Relaxed surfaces of AcHfPS2 (Pnma)

Miller indices refer to the conventional cell with roughly a = 7.2 Å, b = 9.8 Å, c = 6.7 Å. A slab's termination, or an adsorbate's site, needn't be the most stable one. Unless it was free, the lattice is the bulk crystal's, which may come from another functional.

A (100) slab (8 Ac, 8 Hf, 8 P and 16 S atoms), relaxed in r2SCAN+rVV10:
40
Lattice="6.637 0 0 0 9.9991 0 0 0 29.2608" pbc="T T F"
S 4.34 5.13 8.115
S 4.34 9.869 8.115
P 0.482 7.499 8.769
P 0.003 2.5 9.103
Ac 3.505 2.5 9.319
Hf 6.443 5.13 9.284
Hf 6.443 9.869 9.284
Ac 3.362 7.499 9.727
S 2.017 0.259 10.691
S 2.017 4.741 10.691
S 5.45 5.429 11.51
S 5.45 9.57 11.51
Ac 0.25 2.5 12.22
P 3.856 2.5 12.727
Hf 3.271 5.034 12.802
P 2.87 7.499 12.806
Hf 3.271 9.965 12.802
Ac 6.536 7.499 13.51
S 1.236 0.409 14.213
S 1.236 4.59 14.213
S 4.554 5.409 15.047
S 4.554 9.59 15.047
Ac 3.217 2.5 15.751
Hf 6.589 0.034 16.458
P 6.188 2.5 16.455
Hf 6.589 4.965 16.458
P 0.538 7.499 16.534
Ac 3.569 7.499 17.041
S 2.131 0.429 17.75
S 2.131 4.57 17.75
S 5.335 5.258 18.57
S 5.335 9.74 18.57
Ac 0.044 2.5 19.534
Ac 0.186 7.499 19.941
Hf 3.124 0.13 19.976
Hf 3.124 4.869 19.976
P 3.322 7.499 20.158
P 3.801 2.5 20.492
S 1.022 0.131 21.145
S 1.022 4.869 21.145

A (001) slab (8 Ac, 8 Hf, 8 P and 16 S atoms), relaxed in r2SCAN+rVV10:
40
Lattice="7.1691 0 0 0 9.9991 0 0 0 28.1671" pbc="T T F"
S 5.913 0.134 7.917
S 5.913 4.865 7.917
P 3.521 7.499 8.816
Ac 0.205 2.5 9.201
Hf 3.854 5.007 9.153
Hf 3.854 9.992 9.153
P 3.323 2.5 9.306
Ac 6.612 7.499 9.348
S 1.345 5.295 10.276
S 1.345 9.704 10.276
S 4.918 5.297 11.302
S 4.918 9.701 11.302
P 7.046 2.5 12.135
Ac 2.985 7.499 12.192
Hf 0.105 5.006 12.426
Hf 0.105 9.993 12.426
Ac 4.04 2.5 12.491
P 7.166 7.499 12.851
S 2.266 0.318 13.615
S 2.266 4.682 13.615
S 5.85 0.318 14.552
S 5.85 4.682 14.552
P 3.582 7.499 15.316
Ac 0.455 2.5 15.676
Hf 3.689 5.006 15.741
Hf 3.689 9.993 15.741
P 3.461 2.5 16.032
Ac 6.569 7.499 15.976
S 1.334 5.297 16.865
S 1.334 9.701 16.865
S 4.93 5.295 17.891
S 4.93 9.704 17.891
Ac 3.028 7.499 18.819
P 6.908 2.5 18.861
Ac 3.79 2.5 18.966
Hf 0.27 5.007 19.014
Hf 0.27 9.992 19.014
P 7.105 7.499 19.351
S 2.329 0.134 20.25
S 2.329 4.865 20.25

A (101) slab (12 Ac, 12 Hf, 12 P and 24 S atoms), relaxed in r2SCAN+rVV10:
60
Lattice="9.7696 0 0 0 9.9991 0 0 0 30.4806" pbc="T T F"
S 8.277 0.539 7.854
S 8.277 4.46 7.854
Ac 6.05 2.5 8.476
Ac 0.381 2.5 8.823
P 3.261 2.5 9.553
S 5.501 5.307 9.737
S 5.501 9.692 9.737
Hf 7.964 5.068 10.221
P 8.275 7.499 10.157
Hf 7.964 9.931 10.221
Hf 3.203 0.045 10.534
Hf 3.203 4.954 10.534
P 2.874 7.499 10.674
P 7.796 2.5 10.833
S 0.721 0.315 10.911
S 0.721 4.685 10.911
Ac 5.593 7.499 12.191
Ac 0.371 7.499 12.463
S 3.832 0.561 12.794
S 3.832 4.439 12.794
S 7.514 5.272 12.82
S 7.514 9.726 12.82
Ac 1.143 2.5 13.163
Ac 6.142 2.5 13.3
S 0.94 5.393 14.596
S 0.94 9.606 14.596
P 3.836 7.499 14.824
P 8.591 2.5 15.019
Hf 3.382 0 15.24
Hf 8.267 0 15.24
Hf 3.382 5 15.24
Hf 8.267 5 15.24
P 7.943 7.499 15.462
P 2.928 2.5 15.657
S 5.824 0.393 15.884
S 5.824 4.606 15.884
Ac 0.622 7.499 17.181
Ac 5.622 7.499 17.317
S 9.02 0.273 17.66
S 9.02 4.727 17.66
S 2.932 5.56 17.687
S 2.932 9.439 17.687
Ac 6.393 2.5 18.018
Ac 1.172 2.5 18.29
S 6.043 5.314 19.57
P 8.738 7.499 19.648
S 6.043 9.684 19.57
P 3.89 2.5 19.806
Hf 3.562 5.045 19.947
Hf 3.562 9.954 19.947
Hf 8.57 0.068 20.26
P 8.259 2.5 20.324
Hf 8.57 4.931 20.26
S 1.263 0.307 20.744
S 1.263 4.692 20.744
P 3.504 7.499 20.928
Ac 6.383 7.499 21.657
Ac 0.714 7.499 22.004
S 8.257 5.539 22.627
S 8.257 9.46 22.627

A (010) slab (8 Ac, 8 Hf, 8 P and 16 S atoms), relaxed in r2SCAN+rVV10 with the first 20 atoms held:
40
Lattice="6.637 0 0 0 7.1691 0 0 0 33.6985" pbc="T T F"
S 4.524 2.231 12.9
S 5.431 5.815 12.9
Hf 3.319 0 13.3
Hf 0 3.585 13.3
S 1.206 1.354 13.7
S 2.113 4.938 13.7
P 3.8 0.052 15.799
Ac 3.181 3.006 15.799
P 6.156 3.636 15.799
Ac 0.137 6.59 15.799
S 1.206 1.354 17.899
S 2.113 4.938 17.899
Hf 3.319 0 18.299
Hf 0 3.585 18.299
S 4.524 2.231 18.699
S 5.431 5.815 18.699
Ac 6.5 0.579 20.799
P 0.481 3.533 20.799
Ac 3.456 4.163 20.799
P 2.837 7.117 20.799
S 1.197 1.414 7.868
S 2.121 4.998 7.868
Hf 3.154 0.08 8.443
Hf 0.165 3.665 8.443
S 4.667 2.145 8.583
S 5.289 5.729 8.583
Ac 6.423 0.525 10.62
Ac 3.533 4.109 10.62
P 0.528 3.534 10.81
P 2.79 7.119 10.81
S 4.516 2.231 22.941
S 5.44 5.816 22.941
Hf 0.039 3.541 23.364
Hf 3.28 7.126 23.364
S 1.171 1.306 23.576
S 2.147 4.89 23.576
Ac 3.404 3.063 25.577
Ac 6.552 6.648 25.577
P 3.586 0.07 25.919
P 6.369 3.654 25.919
